Relaxed surfaces of WBeO4 (I-4)

Miller indices refer to the conventional cell with roughly a = 5.2 Å, c = 7.8 Å. A slab's termination, or an adsorbate's site, needn't be the most stable one. Unless it was free, the lattice is the bulk crystal's, which may come from another functional.

A (100) slab (5 Be, 20 O and 5 W atoms), relaxed in r2SCAN+rVV10:
30
Lattice="5.2612 0 0 0 7.7718 0 0 0 28.0309" pbc="T T F"
O 0.37 6.885 7.374
O 3.503 0.79 8.321
W 5.084 0.007 8.715
O 1.029 1.285 9.138
Be 2.5 1.657 9.059
O 3.001 2.831 9.938
O 4.882 6.688 10.115
O 1.556 5.11 11.001
Be 0.145 5.839 11.341
W 2.784 3.898 11.354
O 4.317 4.692 11.729
O 0.388 6.797 12.626
O 2.264 2.944 12.747
O 3.875 1.071 13.619
W 0 0.044 14.015
Be 2.631 2.007 14.015
O 1.386 1.071 14.412
O 2.997 2.944 15.284
O 4.874 6.797 15.405
O 0.945 4.692 16.301
W 2.478 3.898 16.676
Be 5.116 5.839 16.69
O 3.706 5.11 17.03
O 0.38 6.688 17.916
O 2.26 2.831 18.093
O 4.232 1.285 18.893
Be 2.761 1.657 18.971
W 0.177 0.007 19.316
O 1.759 0.79 19.71
O 4.891 6.885 20.657

A (112) slab (5 Be, 20 O and 5 W atoms), relaxed in r2SCAN+rVV10 with the first 10 atoms held:
30
Lattice="5.3796 0 0 0 7.4405 0 0 0 28.3053" pbc="T T F"
O 2.774 2.436 12.745
O 0.078 6.767 12.874
O 4.662 4.393 13.705
O 1.843 5.005 13.717
W 3.041 3.72 13.932
Be 0.351 5.58 13.932
O 0.202 6.156 15.432
O 2.885 3.047 15.561
O 2.089 0.673 16.393
O 4.65 1.284 16.404
O 2.505 2.505 7.433
O 4.522 4.363 8.259
O 1.67 5.087 8.42
W 2.856 3.736 8.558
Be 0.221 5.257 8.833
O 5.289 6.206 10.021
O 2.716 3.062 10.206
O 1.866 0.67 11.035
O 4.443 1.31 11.074
Be 2.933 1.883 11.237
W 0.241 0.015 11.251
W 0.466 0.004 16.614
Be 3.159 1.879 16.653
O 3.061 2.426 18.134
O 0.271 6.725 18.235
Be 0.605 5.396 18.971
O 2.068 5.018 19.058
W 3.248 3.694 19.379
O 4.905 4.414 19.363
O 2.939 3.001 20.903

A (123) slab (6 Be, 24 O and 6 W atoms), relaxed in r2SCAN+rVV10 with the first 15 atoms held:
36
Lattice="5.3796 0 0 -2.5727 11.4797 0 0 0 26.0436" pbc="T T F"
O -1.152 9.148 11.231
Be 3.158 7.942 11.288
O 1.666 8.552 11.362
O 0.735 11.277 11.707
W 0.468 2.516 12.595
O 3.431 7.035 12.595
Be 3.158 0.708 13.03
O 4.227 1.915 12.973
O 1.666 1.318 13.104
O 0.735 4.043 13.448
W 3.275 6.762 14.336
O 0.858 11.281 14.337
O 1.655 6.161 14.714
Be 0.586 4.954 14.772
O -0.906 5.564 14.846
O 3.398 5.853 7.428
W 3.06 5.481 9.05
O 0.62 10.023 9.116
O 1.391 4.791 9.201
O 4.216 4.218 9.648
Be 0.307 3.934 9.78
O 3.268 6.94 10.043
W 0.471 9.749 10.795
O 0.664 2.838 10.87
O -1.787 8.289 15.244
O 0.809 4.052 16.086
Be -2.029 9.48 16.11
W 0.719 11.073 16.06
O -0.899 10.458 16.481
O 1.939 9.883 16.571
O 3.595 1.126 16.908
W 0.674 3.818 17.836
Be 3.299 2.312 17.882
O 1.863 2.533 18.301
O 4.391 3.268 18.288
O 1.025 5.29 18.628

A (301) slab (6 Be, 24 O and 6 W atoms), relaxed in r2SCAN+rVV10 with the first 16 atoms held:
36
Lattice="5.2612 0 0 -2.6306 11.9508 0 0 0 25.9942" pbc="T T F"
O -2.198 10.108 10.791
Be 0 5.107 11.082
O 4.015 4.105 11.299
O 2.198 1.918 11.781
O 1.246 11.877 12.167
W 2.631 10.793 12.365
O 0.432 5.739 12.502
Be 2.631 0.737 12.793
O -1.246 11.687 13.01
O 2.198 9.499 13.492
O -1.384 7.507 13.877
W 0 6.423 14.076
O 3.063 1.369 14.213
Be 2.631 8.318 14.503
O 1.384 7.317 14.72
O -0.432 5.129 15.203
O 0.434 6.962 7.571
O -1.68 8.569 8.693
W -0.143 7.657 9.008
O 3.022 2.567 9.096
Be 2.556 9.18 9.61
O 1.096 8.805 9.686
O -0.453 6.398 10.227
O 1.235 4.364 10.444
W 2.612 3.233 10.613
O 1.256 3.106 15.64
W 2.639 1.996 15.779
Be -0.12 3.767 15.755
O 3.064 8.942 15.926
O 4.037 2.906 16.402
O 2.246 0.675 16.903
O 1.567 10.961 17.407
W 2.796 9.633 17.534
Be 0.099 11.282 17.547
O -0.914 10.34 18.153
O 2.246 8.42 18.599
